Relaxed structures from a DFT study of a Si vacancy near the interface of SiO2 on Si0.75Ge0.25(110) strained to Si

They can include metastable forms and reference structures, such as a clean host or a free molecule. Learned potentials proposed many of the starting structures, and made any amorphous part.

A periodic cell (Ge24H6O73Si127, charge -4), relaxed in r2SCAN:
230
Lattice="10.8886 0 0 0 11.5491 0 -0.1192 0.8476 31.2664" pbc="T T T"
Si 8.078 2.168 0.629
Si 1.546 4.106 0.601
Si 1.53 0.334 0.681
Si 2.93 6.017 0.746
Si 7.988 6.069 0.676
Si 1.535 7.902 0.73
Si 2.95 2.217 0.828
Si 2.786 9.902 0.765
Si 6.7 0.277 0.903
Si 6.756 4.095 0.896
Si 6.748 8.043 0.889
Si 8.095 9.957 0.869
Si 0.007 4.079 2.445
Si 10.866 0.386 2.498
Si 9.412 2.239 2.537
Si 9.521 6.015 2.498
Ge 0.011 7.967 2.586
Si 4.073 9.957 2.736
Si 9.562 9.966 2.67
Si 4.135 2.172 2.826
Si 4.124 5.968 2.772
Ge 5.397 7.981 2.82
Si 5.499 0.274 2.899
Ge 5.587 4.051 2.953
Si 1.202 0.308 4.536
Si 1.252 4.156 4.496
Si 8.185 5.995 4.52
Ge 2.625 2.213 4.64
Si 2.67 6.022 4.603
Si 1.329 7.952 4.604
Ge 2.636 9.937 4.628
Ge 8.127 9.946 4.616
Si 6.995 0.512 4.735
Si 6.854 7.933 4.672
Si 7.138 3.902 4.796
Ge 8.926 2.207 6.028
Si 10.664 0.394 6.409
Ge 10.721 4.012 6.44
Si 9.538 6.085 6.447
Si 5.472 0.225 6.512
Si 5.52 4.143 6.515
Si 4.086 6.021 6.501
Si -0.023 7.997 6.538
Si 5.415 7.968 6.547
Si 9.519 9.915 6.549
Ge 4.107 2.201 6.581
Si 4.061 9.905 6.559
Ge 1.253 0.318 8.355
Si 8.116 2.184 8.361
Si 1.272 4.094 8.401
Ge 2.673 6.037 8.443
Ge 8.112 6.055 8.383
Si 6.762 0.276 8.47
Si 2.673 2.23 8.489
Si 6.758 4.089 8.489
Si 1.322 8.006 8.465
Si 6.742 8.01 8.496
Si 2.673 9.911 8.455
Si 8.13 9.912 8.462
Si 9.448 2.189 10.327
Si 10.834 0.286 10.384
Si 3.984 2.202 10.433
Si -0.035 4.077 10.363
Ge 5.388 4.132 10.44
Si 4.045 6.092 10.402
Ge 9.52 6.063 10.372
Si -0.011 8.023 10.418
Si 5.394 8.002 10.438
Si 3.983 9.88 10.43
Si 9.49 9.912 10.384
Ge 5.383 11.813 10.422
Si 8.115 2.198 12.28
Si 1.296 4.101 12.312
Ge 2.652 6.072 12.332
Si 1.324 11.805 12.315
Si 2.661 2.188 12.37
Si 6.754 4.094 12.396
Ge 8.105 6.059 12.359
Si 1.278 8.025 12.39
Si 6.712 8.002 12.405
Si 2.688 9.897 12.393
Ge 8.135 9.909 12.36
Si 6.745 11.845 12.384
Ge 9.498 2.223 14.222
Si 4.033 2.173 14.293
Si 5.407 4.075 14.317
Si -0.011 4.159 14.264
Ge 4.077 6.07 14.317
Si 9.511 6.067 14.278
Si -0.051 7.986 14.33
Ge 0.001 11.783 14.321
Si 5.401 11.825 14.324
Si 5.41 8.037 14.381
Si 4.007 9.921 14.383
Si 9.462 9.871 14.356
Si 1.429 4.104 16.135
Si 6.736 4.093 16.247
Ge 8.078 6.056 16.186
Si 2.75 2.171 16.253
Ge 8.192 2.191 16.262
Si 2.705 6.039 16.261
Si 8.067 9.913 16.253
Si 1.332 11.848 16.322
Si 6.731 11.822 16.264
Ge 1.288 7.987 16.352
Si 6.683 8.023 16.385
Si 2.704 9.934 16.382
Si 9.513 5.936 18.046
Si 0.178 4.193 18.058
Si 4.098 2.182 18.196
Si 9.662 2.331 18.169
Si 5.435 4.107 18.206
Si 4.025 5.99 18.19
Si 9.402 9.972 18.155
Si -0.046 11.815 18.246
Si 5.429 11.788 18.208
Si 5.279 7.953 18.344
Si 10.65 7.974 18.25
Si 3.975 9.971 18.381
H 3.197 2.188 19.391
O 8.631 2.749 19.406
O 8.598 5.505 19.37
O 1.039 4.345 19.492
O 6.372 4.104 19.587
O 3.134 5.967 19.588
O 8.516 10.116 19.56
O 0.836 11.591 19.636
O 6.398 11.736 19.562
O 6.075 7.676 19.804
O 3.123 10.269 19.796
Si 7.951 4.127 19.921
Si 1.91 5.344 20.423
Si 0.259 7.925 20.517
Si 7.412 10.865 20.455
Si 1.752 10.647 20.578
O 1.02 6.561 21.011
O 1.042 9.262 21.02
H 9.844 7.942 21.212
Si 6.104 8.196 21.321
O 6.654 9.717 21.323
O 8.229 4.133 21.498
O 8.079 11.892 21.522
O 2.483 4.52 21.692
O 4.631 8.23 22.021
O 1.946 11.462 21.963
O 6.979 7.218 22.307
O 3.1 2.105 22.599
O 4.95 3.99 22.585
Si 3.351 3.697 22.745
Si 8.716 4.604 22.937
Si 7.702 0.837 23.009
O 6.61 2.021 23.013
O 9.185 6.161 23.011
Si 2.083 0.979 23.159
O 9.963 3.719 23.433
Si 8.11 7.284 23.485
O 0.71 1.696 23.64
Si 6.085 3.424 23.607
Si 4.459 8.344 23.625
O 8.426 8.88 23.643
O 9.034 1.281 23.784
O 7.371 4.383 23.839
O 7.017 11.174 23.8
O 3.222 9.29 24.007
Si 10.213 2.302 24.182
O 4.131 6.867 24.23
O 2.939 4.055 24.282
O 5.836 8.927 24.268
Si 7.246 9.718 24.416
O 2.688 11.784 24.47
O 0.808 10.077 24.875
O 5.345 3.272 25.048
H 0.375 9.235 25.028
Si 2.408 10.277 25.004
O 7.855 6.873 25.054
Si 3.898 3.791 25.576
O 10.141 2.563 25.781
Si 3.618 6.699 25.766
O 2.014 6.95 25.856
O 7.648 9.92 25.965
O 10.313 7.208 26.133
O 9.127 4.918 26.324
O 4.015 5.231 26.319
Si 8.837 6.51 26.303
O 3.28 2.664 26.526
O 2.913 10.046 26.526
H 6.753 12.243 26.529
O 4.376 7.849 26.591
Si 9.481 3.467 26.963
Si 0.824 7.048 26.954
Si 6.836 10.869 27.024
O 5.365 10.259 27.168
Si 4.111 9.279 27.312
O 8.124 2.834 27.575
O 8.159 7.063 27.648
O 1.393 1.313 27.802
O 0.863 5.766 27.897
O 1.07 8.324 27.892
Si 2.673 2.277 27.973
O 10.495 3.596 28.215
O 7.547 10.82 28.463
O 9.909 12.011 28.588
O 2.199 3.655 28.677
O 9.761 9.413 28.76
O 3.764 1.486 28.864
Si 0.812 4.469 28.854
O 7.368 4.968 28.861
O 3.897 8.909 28.863
O 5.915 2.852 29.023
Si 7.441 3.367 28.967
Si 7.435 6.561 29.015
Si 0.586 12.129 29.004
O 5.932 7.173 29.062
Si 0.442 9.183 29.108
O 1.179 10.624 29.129
Si 8.992 10.788 29.156
Si 4.826 2.089 29.947
Si 4.808 8.014 29.89
O 8.318 2.902 30.233
O 8.324 6.972 30.303
O 0.737 1.348 30.408
O 0.605 4.87 30.389
O 0.61 8.495 30.543
O 3.821 7.015 30.679
O 8.894 10.881 30.744
O 5.571 0.962 30.818
O 3.996 3.09 30.894
O 5.589 9.032 30.856
H 3.58 10.744 30.863
H 5.629 5.031 31.069

A periodic cell (Ge24H6O73Si127, charge -3, net moment 1 μB), relaxed in r2SCAN:
230
Lattice="10.8886 0 0 0 11.5491 0 -0.1192 0.8476 31.2664" pbc="T T T"
Si 8.088 2.166 0.628
Si 1.556 4.104 0.596
Si 1.539 0.333 0.678
Si 2.949 6.009 0.75
Si 7.993 6.071 0.675
Si 1.556 7.899 0.738
Si 2.961 2.217 0.826
Si 2.799 9.904 0.772
Si 6.71 0.277 0.905
Si 6.77 4.092 0.901
Si 6.751 8.044 0.887
Si 8.101 9.954 0.867
Si 0.017 4.079 2.441
Si 10.872 0.386 2.492
Si 9.422 2.24 2.537
Si 9.532 6.016 2.493
Ge 0.021 7.968 2.586
Si 4.08 9.958 2.749
Si 9.57 9.965 2.667
Si 4.139 2.167 2.83
Si 4.141 5.957 2.781
Ge 5.401 7.978 2.821
Si 5.511 0.278 2.906
Ge 5.608 4.033 2.962
Si 1.202 0.312 4.529
Si 1.253 4.16 4.494
Si 8.207 6.015 4.52
Ge 2.623 2.217 4.638
Si 2.674 6.023 4.601
Si 1.333 7.954 4.606
Ge 2.635 9.941 4.634
Ge 8.141 9.929 4.615
Si 6.847 7.932 4.675
Si 6.993 0.475 4.755
Si 7.14 3.944 4.827
Ge 8.878 2.216 6
Si 10.642 0.404 6.386
Ge 10.708 4.013 6.43
Si 5.462 0.223 6.525
Si 5.506 4.145 6.533
Si 4.083 6.028 6.5
Si 9.544 6.094 6.453
Si -0.02 8.005 6.541
Ge 4.099 2.2 6.581
Si 5.411 7.972 6.553
Si 4.051 9.905 6.568
Si 9.516 9.918 6.553
Ge 1.229 0.33 8.349
Si 8.097 2.193 8.353
Si 1.26 4.097 8.394
Ge 2.667 6.037 8.44
Ge 8.107 6.062 8.383
Si 6.753 0.28 8.478
Si 2.662 2.234 8.486
Si 6.748 4.099 8.5
Si 1.319 8.009 8.47
Si 6.737 8.015 8.501
Si 2.657 9.919 8.459
Si 8.124 9.917 8.465
Si 9.438 2.196 10.313
Si 10.821 0.293 10.382
Si 3.97 2.209 10.431
Ge 5.375 4.14 10.446
Si 10.846 4.083 10.36
Si 4.033 6.096 10.4
Ge 9.512 6.064 10.37
Si -0.019 8.024 10.416
Si 5.382 8.006 10.437
Si 3.975 9.888 10.43
Si 9.486 9.914 10.384
Ge 5.369 11.821 10.426
Si 8.104 2.204 12.268
Si 1.282 4.106 12.313
Ge 2.64 6.074 12.328
Si 1.31 11.816 12.314
Si 2.65 2.196 12.37
Si 6.744 4.1 12.396
Ge 8.097 6.062 12.356
Si 1.271 8.03 12.392
Si 6.703 8.006 12.402
Si 2.674 9.908 12.393
Ge 8.129 9.911 12.358
Si 6.739 11.848 12.381
Ge 9.486 2.227 14.214
Si 4.024 2.176 14.288
Si 5.398 4.077 14.319
Si -0.021 4.16 14.268
Ge 4.068 6.071 14.312
Si 9.495 6.071 14.283
Si 10.826 7.988 14.335
Ge -0.012 11.789 14.316
Si 5.395 11.832 14.315
Si 5.399 8.039 14.375
Si 4.002 9.927 14.371
Si 9.451 9.874 14.352
Si 1.424 4.105 16.138
Si 2.747 2.171 16.249
Ge 8.06 6.057 16.188
Ge 8.182 2.195 16.252
Si 6.719 4.093 16.254
Si 2.703 6.039 16.256
Ge 1.28 7.981 16.347
Si 8.056 9.913 16.25
Si 6.728 11.829 16.255
Si 1.322 11.852 16.316
Si 6.668 8.022 16.378
Si 2.69 9.931 16.367
Si 9.498 5.939 18.047
Si 0.171 4.195 18.063
Si 4.088 2.181 18.199
Si 9.646 2.329 18.165
Si 5.425 4.108 18.218
Si 4.015 5.99 18.193
Si 10.643 7.975 18.243
Si 9.389 9.973 18.157
Si -0.054 11.815 18.246
Si 5.43 11.796 18.208
Si 5.271 7.947 18.354
Si 3.977 9.974 18.369
H 3.18 2.179 19.388
O 8.615 2.751 19.394
O 8.586 5.507 19.368
O 1.026 4.339 19.495
O 6.363 4.106 19.593
O 3.105 5.975 19.575
O 8.507 10.112 19.559
O 0.831 11.588 19.628
O 6.4 11.736 19.554
O 6.078 7.677 19.803
O 3.11 10.268 19.767
Si 7.943 4.128 19.927
Si 1.899 5.339 20.428
Si 0.258 7.925 20.517
Si 7.407 10.865 20.46
Si 1.751 10.648 20.573
O 1.004 6.555 21.01
O 1.049 9.258 21.007
H 9.833 7.951 21.19
Si 6.105 8.192 21.326
O 6.644 9.718 21.317
O 8.233 4.13 21.497
O 8.077 11.893 21.518
O 2.488 4.52 21.688
O 4.631 8.22 22.018
O 1.955 11.463 21.95
O 6.988 7.216 22.302
O 3.102 2.105 22.587
O 4.954 3.989 22.582
Si 3.356 3.695 22.745
Si 8.722 4.603 22.939
Si 7.705 0.837 23.011
O 6.616 2.023 23.011
O 9.191 6.16 23.004
Si 2.09 0.977 23.154
O 9.968 3.714 23.428
Si 8.116 7.282 23.484
O 0.714 1.691 23.632
Si 6.089 3.424 23.607
Si 4.462 8.338 23.626
O 8.43 8.879 23.635
O 9.041 1.276 23.781
O 7.374 4.385 23.837
O 7.02 11.171 23.796
O 3.225 9.286 24.002
Si 10.22 2.298 24.18
O 4.136 6.862 24.23
O 2.943 4.048 24.281
O 5.842 8.923 24.259
Si 7.25 9.715 24.414
O 2.696 11.779 24.46
O 0.814 10.077 24.871
O 5.35 3.27 25.046
Si 2.414 10.274 25.002
O 7.867 6.873 25.053
H 0.376 9.244 25.058
Si 3.903 3.788 25.577
O 10.149 2.56 25.779
Si 3.625 6.696 25.767
O 2.022 6.948 25.857
O 7.653 9.914 25.962
O 10.322 7.21 26.14
O 9.138 4.916 26.323
O 4.019 5.227 26.319
Si 8.848 6.508 26.304
O 3.288 2.659 26.527
O 2.921 10.044 26.523
H 6.77 12.238 26.539
O 4.385 7.846 26.59
Si 9.492 3.465 26.962
Si 0.835 7.047 26.957
Si 6.847 10.862 27.027
O 5.373 10.256 27.17
Si 4.119 9.277 27.309
O 8.136 2.834 27.578
O 8.166 7.058 27.65
O 1.403 1.306 27.806
O 0.875 5.765 27.901
O 1.086 8.321 27.897
Si 2.683 2.273 27.974
O 10.506 3.593 28.214
O 7.56 10.802 28.465
O 9.92 12 28.591
O 2.209 3.65 28.682
O 9.778 9.4 28.777
O 3.773 1.484 28.869
Si 0.823 4.466 28.852
O 7.377 4.965 28.877
O 3.904 8.906 28.862
O 5.932 2.844 29.033
Si 7.456 3.363 28.971
Si 7.444 6.559 29.017
Si 0.596 12.123 29.006
O 5.942 7.17 29.067
Si 0.461 9.176 29.116
O 1.193 10.62 29.142
Si 9.004 10.777 29.158
Si 4.836 2.086 29.95
Si 4.815 8.013 29.887
O 8.334 2.899 30.238
O 8.331 6.974 30.308
O 0.745 1.345 30.41
O 0.615 4.867 30.39
O 0.637 8.487 30.552
O 3.832 7.013 30.682
O 8.902 10.878 30.748
O 5.573 0.96 30.832
O 4.009 3.09 30.899
O 5.591 9.031 30.859
H 3.604 10.746 30.879
H 5.62 5.03 31.097

A periodic cell (Ge24H6O73Si127, charge -2), relaxed in r2SCAN:
230
Lattice="10.8886 0 0 0 11.5491 0 -0.1192 0.8476 31.2664" pbc="T T T"
Si 8.101 2.164 0.618
Si 1.573 4.104 0.587
Si 1.554 0.332 0.669
Si 8 6.073 0.67
Si 2.978 2.217 0.821
Si 2.981 5.997 0.757
Si 1.592 7.896 0.751
Si 2.825 9.91 0.781
Si 6.726 0.278 0.906
Si 6.789 4.089 0.906
Si 6.756 8.044 0.883
Si 8.11 9.951 0.862
Si 0.028 4.081 2.427
Si -0.008 0.385 2.475
Si 9.435 2.243 2.526
Si 9.545 6.019 2.483
Ge 0.035 7.968 2.582
Si 9.582 9.962 2.659
Si 4.149 2.163 2.836
Si 4.172 5.939 2.797
Ge 5.407 7.973 2.819
Si 4.101 9.965 2.766
Si 5.541 0.292 2.919
Ge 5.649 4.002 2.978
Si 1.202 0.315 4.511
Si 1.251 4.16 4.483
Si 8.23 6.037 4.517
Ge 2.621 2.219 4.634
Si 2.679 6.019 4.597
Si 1.339 7.953 4.602
Ge 2.636 9.942 4.636
Ge 8.159 9.898 4.61
Si 6.835 7.928 4.679
Si 7.007 0.427 4.794
Si 7.165 3.98 4.871
Ge 8.809 2.212 6.007
Si 10.61 0.403 6.342
Ge 10.683 4.018 6.404
Si 5.449 0.221 6.545
Si 4.077 6.03 6.498
Si 9.542 6.108 6.461
Si -0.01 8.007 6.54
Ge 4.089 2.2 6.579
Si 5.496 4.145 6.552
Si 5.404 7.974 6.56
Si 4.039 9.905 6.573
Si 9.509 9.909 6.558
Ge 1.189 0.352 8.337
Si 8.051 2.197 8.364
Si 1.233 4.095 8.381
Ge 2.657 6.031 8.433
Ge 8.098 6.065 8.388
Si 6.73 0.273 8.498
Si 2.644 2.24 8.479
Si 6.725 4.112 8.522
Si 1.314 8.01 8.472
Si 6.724 8.015 8.507
Si 2.631 9.933 8.455
Si 8.113 9.916 8.47
Si 9.422 2.201 10.305
Si 10.8 0.296 10.381
Si 3.947 2.213 10.431
Si 10.832 4.084 10.357
Si 4.008 6.095 10.402
Ge 9.499 6.065 10.373
Si -0.029 8.023 10.415
Si 5.356 8.009 10.433
Si 3.949 9.896 10.428
Si 9.475 9.912 10.386
Ge 5.345 11.823 10.439
Ge 5.351 4.144 10.461
Si 8.084 2.206 12.262
Si 1.265 4.108 12.314
Ge 2.622 6.076 12.332
Si 1.292 11.82 12.314
Si 2.632 2.198 12.372
Si 6.728 4.104 12.402
Ge 8.08 6.066 12.354
Si 1.255 8.031 12.394
Si 6.681 8.009 12.397
Si 2.654 9.913 12.395
Ge 8.114 9.91 12.358
Si 6.725 11.848 12.385
Ge 9.472 2.227 14.205
Si 4.011 2.18 14.287
Si 5.384 4.08 14.326
Si -0.037 4.162 14.269
Ge 4.054 6.073 14.312
Si 9.476 6.074 14.284
Si 10.811 7.989 14.34
Ge -0.028 11.791 14.314
Si 5.381 11.836 14.316
Si 5.383 8.042 14.373
Si 3.988 9.931 14.366
Si 9.437 9.876 14.351
Si 1.412 4.108 16.139
Si 2.737 2.176 16.249
Ge 8.172 2.2 16.241
Ge 8.044 6.059 16.189
Si 8.043 9.916 16.249
Si 6.705 4.095 16.262
Si 2.693 6.041 16.257
Ge 1.268 7.979 16.346
Si 6.72 11.836 16.251
Si 1.31 11.856 16.312
Si 6.653 8.025 16.373
Si 2.675 9.931 16.361
Si 9.483 5.943 18.048
Si 0.16 4.199 18.068
Si 4.077 2.185 18.204
Si 9.633 2.33 18.158
Si 5.414 4.111 18.232
Si 4.003 5.992 18.198
Si 10.634 7.978 18.241
Si 9.378 9.975 18.156
Si -0.064 11.816 18.247
Si 5.423 11.803 18.211
Si 5.263 7.948 18.359
Si 3.972 9.977 18.364
H 3.162 2.179 19.387
O 8.584 2.752 19.366
O 8.565 5.509 19.36
O 1.018 4.34 19.495
O 6.348 4.112 19.607
O 3.086 5.982 19.571
O 8.497 10.115 19.554
O 0.826 11.59 19.622
O 6.395 11.739 19.55
O 6.079 7.684 19.797
O 3.099 10.27 19.751
Si 7.932 4.128 19.928
Si 1.89 5.339 20.434
Si 0.252 7.927 20.518
Si 7.402 10.87 20.463
Si 1.746 10.652 20.571
O 0.99 6.555 21.009
O 1.045 9.261 21
H 9.82 7.958 21.177
Si 6.106 8.192 21.326
O 6.638 9.722 21.314
O 8.264 4.117 21.487
O 8.076 11.899 21.514
O 2.486 4.523 21.689
O 1.96 11.465 21.943
O 4.631 8.217 22.013
O 6.994 7.217 22.294
O 3.101 2.107 22.578
O 4.953 3.992 22.577
Si 3.357 3.696 22.746
Si 8.733 4.603 22.934
Si 7.706 0.842 23.01
O 6.615 2.025 23.003
O 9.197 6.162 22.989
Si 2.094 0.978 23.151
O 9.978 3.721 23.435
Si 8.124 7.283 23.478
O 0.716 1.686 23.627
Si 6.092 3.428 23.6
Si 4.467 8.337 23.623
O 8.435 8.88 23.626
O 9.04 1.286 23.778
O 7.378 4.391 23.819
O 7.026 11.173 23.794
O 3.231 9.285 23.999
Si 10.226 2.299 24.179
O 4.147 6.861 24.228
O 2.946 4.044 24.283
O 5.849 8.922 24.251
Si 7.257 9.715 24.408
O 2.704 11.779 24.454
O 0.822 10.08 24.872
O 5.359 3.277 25.042
O 7.883 6.872 25.048
H 0.386 9.241 25.038
Si 2.422 10.275 24.999
Si 3.912 3.789 25.576
O 10.162 2.556 25.779
Si 3.636 6.697 25.765
O 2.034 6.958 25.851
O 7.66 9.907 25.957
O 10.335 7.211 26.146
O 9.151 4.915 26.323
O 4.023 5.228 26.32
Si 8.861 6.507 26.3
O 3.306 2.657 26.531
O 2.932 10.045 26.521
O 4.398 7.847 26.59
H 6.796 12.234 26.557
Si 9.508 3.464 26.959
Si 0.851 7.045 26.955
Si 6.863 10.852 27.03
O 5.384 10.258 27.176
Si 4.129 9.278 27.305
O 8.151 2.835 27.58
O 8.175 7.051 27.648
O 1.421 1.297 27.803
O 0.9 5.752 27.885
O 1.107 8.307 27.911
Si 2.699 2.266 27.973
O 10.52 3.589 28.216
O 7.58 10.771 28.467
O 9.938 11.983 28.591
O 2.223 3.637 28.692
Si 0.841 4.461 28.844
O 9.803 9.382 28.806
O 3.787 1.478 28.875
O 7.379 4.962 28.894
O 3.912 8.905 28.861
O 5.957 2.827 29.045
Si 7.474 3.36 28.97
Si 7.455 6.557 29.014
Si 0.614 12.112 29.001
O 5.955 7.172 29.072
Si 0.49 9.166 29.127
O 1.216 10.613 29.152
Si 9.023 10.761 29.16
Si 4.825 8.015 29.882
Si 4.849 2.079 29.952
O 8.359 2.901 30.239
O 8.341 6.972 30.309
O 0.762 1.339 30.407
O 0.636 4.874 30.384
O 0.683 8.48 30.566
O 3.849 7.011 30.686
O 8.912 10.882 30.751
O 5.572 0.956 30.852
O 4.028 3.092 30.902
O 5.595 9.033 30.861
H 3.635 10.749 30.893
H 5.606 5.029 31.135

A periodic cell (Ge24H6O73Si127, charge -1, net moment 1 μB), relaxed in r2SCAN:
230
Lattice="10.8886 0 0 0 11.5491 0 -0.1192 0.8476 31.2664" pbc="T T T"
Si 1.534 0.305 0.641
Si 8.077 2.125 0.584
Si 1.557 4.074 0.565
Si 2.976 5.963 0.745
Si 7.988 6.044 0.663
Si 1.567 7.852 0.717
Si 2.777 9.864 0.731
Si 6.7 0.23 0.837
Si 2.958 2.189 0.784
Si 8.101 9.915 0.837
Si 6.782 4.055 0.895
Si 6.743 8.012 0.873
Si 0.008 4.045 2.42
Si 10.872 0.36 2.458
Si 9.406 2.197 2.498
Si 9.536 5.988 2.476
Ge 0.032 7.935 2.569
Si 9.585 9.933 2.628
Si 4.021 9.89 2.723
Si 5.411 0.222 2.776
Si 4.112 2.154 2.805
Si 4.181 5.905 2.789
Ge 5.404 7.945 2.815
Ge 5.663 3.951 2.979
Si 1.19 0.318 4.497
Si 1.265 4.158 4.459
Si 8.236 5.968 4.519
Si 6.809 0.266 4.631
Ge 2.619 2.21 4.628
Si 2.692 6.017 4.59
Si 1.333 7.945 4.595
Ge 2.621 9.939 4.635
Ge 8.189 9.869 4.584
Si 6.833 7.889 4.679
Si 7.178 3.877 4.897
Ge 9.059 2.417 6.245
Si 10.629 0.434 6.351
Ge 10.799 4.164 6.448
Si 5.448 0.264 6.544
Si 4.094 6.033 6.491
Si 9.521 6.164 6.473
Si -0.01 8.051 6.533
Ge 4.075 2.224 6.581
Si 5.514 4.138 6.567
Si 5.414 7.982 6.561
Si 4.052 9.92 6.559
Si 9.495 9.954 6.555
Ge 1.198 0.367 8.353
Si 1.28 4.125 8.441
Ge 2.689 6.063 8.44
Ge 8.1 6.092 8.411
Si 6.766 0.308 8.482
Si 2.658 2.248 8.497
Si 8.081 2.25 8.456
Si 1.322 8.032 8.465
Si 6.726 8.04 8.514
Si 8.12 9.937 8.477
Si 2.648 9.953 8.454
Si 6.724 4.143 8.551
Ge 5.369 0.302 10.428
Si 10.814 0.313 10.4
Si 3.962 2.231 10.447
Si 9.449 2.225 10.376
Si 10.845 4.116 10.391
Si 4.02 6.125 10.42
Ge 9.511 6.095 10.389
Si -0.011 8.049 10.418
Si 5.368 8.036 10.445
Si 3.965 9.925 10.43
Si 9.485 9.932 10.393
Ge 5.354 4.169 10.486
Si 8.094 2.226 12.307
Si 1.284 4.132 12.339
Ge 2.634 6.101 12.349
Si 1.305 11.838 12.332
Si 2.644 2.216 12.385
Si 6.739 4.125 12.42
Ge 8.091 6.088 12.369
Si 6.692 8.031 12.408
Si 1.269 8.056 12.401
Si 2.672 9.935 12.402
Ge 8.127 9.929 12.367
Si 6.738 11.865 12.388
Ge 9.484 2.245 14.24
Si 4.023 2.196 14.297
Si 5.392 4.098 14.34
Si -0.027 4.181 14.286
Ge 4.066 6.093 14.326
Si 9.489 6.093 14.296
Si 10.823 8.01 14.348
Ge -0.019 11.808 14.329
Si 5.391 11.852 14.318
Si 5.394 8.06 14.384
Si 3.999 9.948 14.376
Si 9.447 9.893 14.361
Si 1.423 4.123 16.15
Ge 8.053 6.075 16.199
Si 2.745 2.189 16.257
Ge 8.177 2.215 16.267
Si 6.712 4.112 16.273
Si 2.699 6.058 16.264
Si 8.053 9.931 16.257
Si 6.728 11.85 16.255
Si 1.319 11.869 16.325
Ge 1.275 7.995 16.357
Si 6.665 8.04 16.381
Si 2.683 9.945 16.368
Si 0.166 4.211 18.077
Si 9.491 5.955 18.058
Si 4.083 2.196 18.211
Si 9.641 2.342 18.18
Si 5.416 4.125 18.241
Si 4.009 6.008 18.204
Si 9.386 9.984 18.167
Si 5.43 11.815 18.215
Si 10.642 7.989 18.253
Si -0.058 11.826 18.261
Si 5.271 7.96 18.364
Si 3.982 9.987 18.37
H 3.162 2.186 19.389
O 8.596 2.766 19.388
O 8.57 5.52 19.365
O 1.028 4.351 19.497
O 6.409 11.75 19.545
O 6.354 4.123 19.608
O 3.083 6.007 19.568
O 8.498 10.115 19.557
O 0.837 11.595 19.629
O 6.087 7.69 19.797
O 3.107 10.275 19.753
Si 7.935 4.142 19.941
Si 1.898 5.35 20.439
Si 0.261 7.934 20.533
Si 7.405 10.875 20.466
Si 1.758 10.657 20.579
O 0.994 6.558 21.02
O 1.058 9.266 21.008
H 9.827 7.967 21.185
Si 6.107 8.199 21.328
O 6.633 9.73 21.312
O 8.249 4.138 21.501
O 8.081 11.9 21.516
O 2.507 4.524 21.677
O 1.976 11.471 21.947
O 4.63 8.218 22.01
O 6.996 7.223 22.293
O 3.121 2.109 22.582
O 4.968 3.997 22.582
Si 3.372 3.7 22.741
Si 8.733 4.609 22.949
Si 7.716 0.844 23.014
O 6.627 2.029 23.01
O 9.198 6.168 23.006
Si 2.11 0.984 23.155
O 9.982 3.723 23.43
Si 8.12 7.288 23.482
O 0.733 1.698 23.624
Si 6.099 3.427 23.61
Si 4.463 8.337 23.62
O 8.432 8.884 23.634
O 9.058 1.281 23.771
O 7.385 4.388 23.843
O 7.033 11.179 23.802
O 3.223 9.278 23.998
Si 10.237 2.301 24.17
O 4.151 6.858 24.223
O 5.842 8.93 24.248
O 2.948 4.055 24.273
Si 7.251 9.719 24.412
O 2.711 11.779 24.46
O 0.815 10.088 24.862
O 5.352 3.266 25.046
H 0.378 9.246 25.003
Si 2.415 10.274 24.994
O 7.867 6.877 25.051
Si 3.905 3.787 25.568
O 10.169 2.555 25.772
Si 3.632 6.687 25.756
O 2.028 6.939 25.836
O 7.643 9.902 25.966
O 10.326 7.201 26.138
O 9.138 4.911 26.313
O 4.021 5.221 26.32
Si 8.851 6.503 26.292
O 3.271 2.659 26.513
O 2.915 10.036 26.52
O 4.386 7.836 26.591
H 6.776 12.228 26.58
Si 9.497 3.459 26.941
Si 0.846 7.03 26.936
Si 6.841 10.841 27.037
O 5.364 10.248 27.191
Si 4.11 9.266 27.303
O 8.136 2.826 27.553
O 8.173 7.039 27.649
O 1.396 1.275 27.79
Si 2.669 2.252 27.949
O 0.895 5.744 27.881
O 1.104 8.295 27.891
O 10.494 3.584 28.212
O 7.557 10.747 28.479
O 9.916 11.956 28.577
O 2.197 3.611 28.697
O 3.764 1.459 28.841
Si 0.821 4.45 28.832
O 9.787 9.352 28.787
Si 7.457 3.343 28.94
O 7.386 4.946 28.909
O 3.894 8.883 28.862
O 5.93 2.834 29.007
Si 7.452 6.542 29.008
Si 0.591 12.088 28.984
O 5.95 7.151 29.075
Si 0.473 9.137 29.107
Si 9.008 10.729 29.145
O 1.191 10.589 29.164
Si 4.838 2.053 29.901
Si 4.809 7.988 29.87
O 8.328 2.852 30.213
O 8.333 6.958 30.312
O 0.731 1.321 30.393
O 0.611 4.864 30.375
O 0.66 8.427 30.541
O 3.838 6.975 30.676
O 8.919 10.842 30.743
O 5.587 0.911 30.761
O 4.033 3.038 30.895
O 5.566 9 30.871
H 3.622 10.719 30.873
H 5.571 5.004 31.156
